Relaxed structures from a DFT study of interstitial Ta in SiC (P63mc); 4H polytype

They can include metastable forms, forms that only their symmetry keeps from distorting, and reference structures, such as a clean host or a free molecule. Many lattices were held, and may come from another functional. Learned potentials proposed many of the starting structures, and made any amorphous part.

A supercell with the defect (80 C, 80 Si and 1 Ta atoms, charge +1), relaxed in r2SCAN:
161
Lattice="-6.1558 10.6622 0 7.6948 -2.6655 -10.0772 -12.3116 -5.3311 0" pbc="T T T"
Si -4.617 -2.656 -10.076
Si -1.537 -2.637 -10.054
Si -6.145 -0.005 -10.075
Si -3.074 0.005 -10.075
Si -3.06 5.327 -10.07
Si -3.163 -5.301 -9.979
Si 0.086 -5.283 -9.989
Si -7.709 2.575 -9.972
Si -4.587 2.652 -10.047
Si 1.508 7.979 -10.023
C -6.152 -5.333 -8.195
C -7.69 -2.661 -8.197
C -4.614 -2.663 -8.189
C -1.539 -2.656 -8.175
C 1.537 -2.666 -8.193
C 4.612 -2.671 -8.193
C -9.232 0.007 -8.195
C -6.152 0.003 -8.187
C -3.082 0.004 -8.192
C -0.004 0.002 -8.197
C 3.079 0 -8.198
C -4.602 2.66 -8.165
C -1.539 2.667 -8.192
C 1.54 2.67 -8.198
C -3.075 5.329 -8.184
C -0.006 5.332 -8.193
C -3.082 -5.309 -8.128
C -10.798 2.653 -8.149
C -7.672 2.651 -8.124
C -6.143 5.338 -8.139
Si -6.154 -3.553 -7.568
Si -7.693 -0.885 -7.567
Si -4.619 -0.888 -7.557
Si -1.551 -0.886 -7.571
Si 1.536 -0.891 -7.579
Si 4.618 -0.895 -7.577
Si -0.004 1.78 -7.579
Si 3.081 1.78 -7.58
Si -1.538 4.44 -7.558
Si 1.535 4.451 -7.577
Si -3.081 7.108 -7.559
Si -4.623 -6.228 -7.548
Si -3.079 -3.535 -7.533
Si -0.001 -3.538 -7.541
Si -9.242 1.779 -7.548
Si -6.135 1.768 -7.527
Si -3.069 1.774 -7.548
Si -7.69 4.445 -7.537
Si -4.602 4.436 -7.535
Si -0.015 7.101 -7.542
C -7.687 -6.229 -5.689
C -9.231 -3.551 -5.691
C -6.155 -3.558 -5.67
C -10.776 -0.873 -5.689
C -7.698 -0.883 -5.669
C -4.628 -0.891 -5.662
C -1.575 -0.903 -5.692
C 1.527 -0.895 -5.69
C -12.321 1.773 -5.652
C -9.234 1.791 -5.665
C -3.079 1.773 -5.656
C -0.012 1.775 -5.691
C -10.764 4.436 -5.665
C -7.69 4.447 -5.651
C -1.54 4.44 -5.661
C -6.161 7.113 -5.652
C -3.083 7.109 -5.662
C -3.085 -3.551 -5.647
C -6.149 1.774 -5.642
C -4.613 4.44 -5.648
Si -6.141 -5.344 -5.086
Si -7.696 -2.666 -5.069
Si -9.237 0.023 -5.086
Si -0.046 -0.023 -5.127
Si 3.084 -0.006 -5.104
Si 1.536 2.677 -5.106
Si -4.62 -2.664 -5.034
Si -1.547 -2.669 -5.036
Si -6.157 0 -5.033
Si -3.093 -0.003 -5.041
Si -10.777 2.664 -5.04
Si -7.689 2.671 -5.036
Si -4.613 2.664 -5.027
Si -1.545 2.664 -5.044
Si -9.23 5.332 -5.037
Si -6.151 5.333 -5.033
Si -3.077 5.332 -5.035
Si -0.004 5.33 -5.041
Si -4.622 7.996 -5.043
Si -1.543 7.994 -5.041
C -9.227 -5.369 -3.229
C -7.677 -2.655 -3.165
C -10.806 -2.636 -3.232
C -0.134 -0.075 -3.23
C -3.104 -0.007 -3.153
C -9.235 0.101 -3.195
C -10.769 2.667 -3.153
C -1.55 2.659 -3.151
C -12.225 5.28 -3.194
C -9.22 5.325 -3.15
C -4.625 7.995 -3.15
C -4.62 -2.671 -3.146
C -12.312 0 -3.149
C -6.162 0.001 -3.144
C -13.85 2.667 -3.15
C -7.688 2.681 -3.149
C -4.617 2.666 -3.143
C -6.149 5.334 -3.147
C -3.075 5.332 -3.148
C -7.709 7.981 -3.15
Si -10.933 -4.534 -2.98
Si -7.509 -4.516 -2.61
Si -9.211 -1.586 -2.633
Si -12.334 -1.776 -2.525
Si -6.142 -1.769 -2.505
Si -3.082 -1.782 -2.517
Si -13.852 0.888 -2.517
Si -10.793 0.914 -2.514
Si -7.673 0.924 -2.513
Si -4.625 0.891 -2.516
Si -1.588 0.887 -2.517
Si -15.398 3.537 -2.523
Si -12.298 3.524 -2.514
Si -9.229 3.555 -2.515
Si -6.15 3.563 -2.517
Si -3.083 3.556 -2.516
Si -10.731 6.22 -2.511
Si -7.689 6.211 -2.517
Si -4.615 6.216 -2.518
Si -6.178 8.847 -2.515
Ta -9.359 -3.623 -1.634
C -12.327 -1.767 -0.631
C -6.123 -1.76 -0.618
C -13.846 0.89 -0.625
C -10.771 0.896 -0.624
C -7.692 0.9 -0.624
C -4.615 0.895 -0.624
C -1.546 0.881 -0.628
C -15.384 3.535 -0.63
C -12.304 3.552 -0.625
C -9.231 3.556 -0.624
C -6.153 3.559 -0.626
C -3.078 3.557 -0.625
C -10.759 6.216 -0.621
C -7.691 6.218 -0.625
C -4.614 6.22 -0.626
C -9.23 8.883 -0.626
C -6.162 8.884 -0.627
C -9.193 -1.716 -0.533
C -13.771 6.222 -0.534
C -10.812 -4.476 -0.348
Si -15.386 0.003 -0.005
Si -6.149 0.015 0.001
Si -3.085 -0.005 -0.001
Si -7.691 2.674 -0.003
Si -4.617 2.671 -0.006
Si -1.549 2.66 -0.004
Si -9.225 5.33 0.001
Si -6.153 5.333 -0.006
Si -7.698 7.994 -0.002
Si -4.622 7.993 -0.004
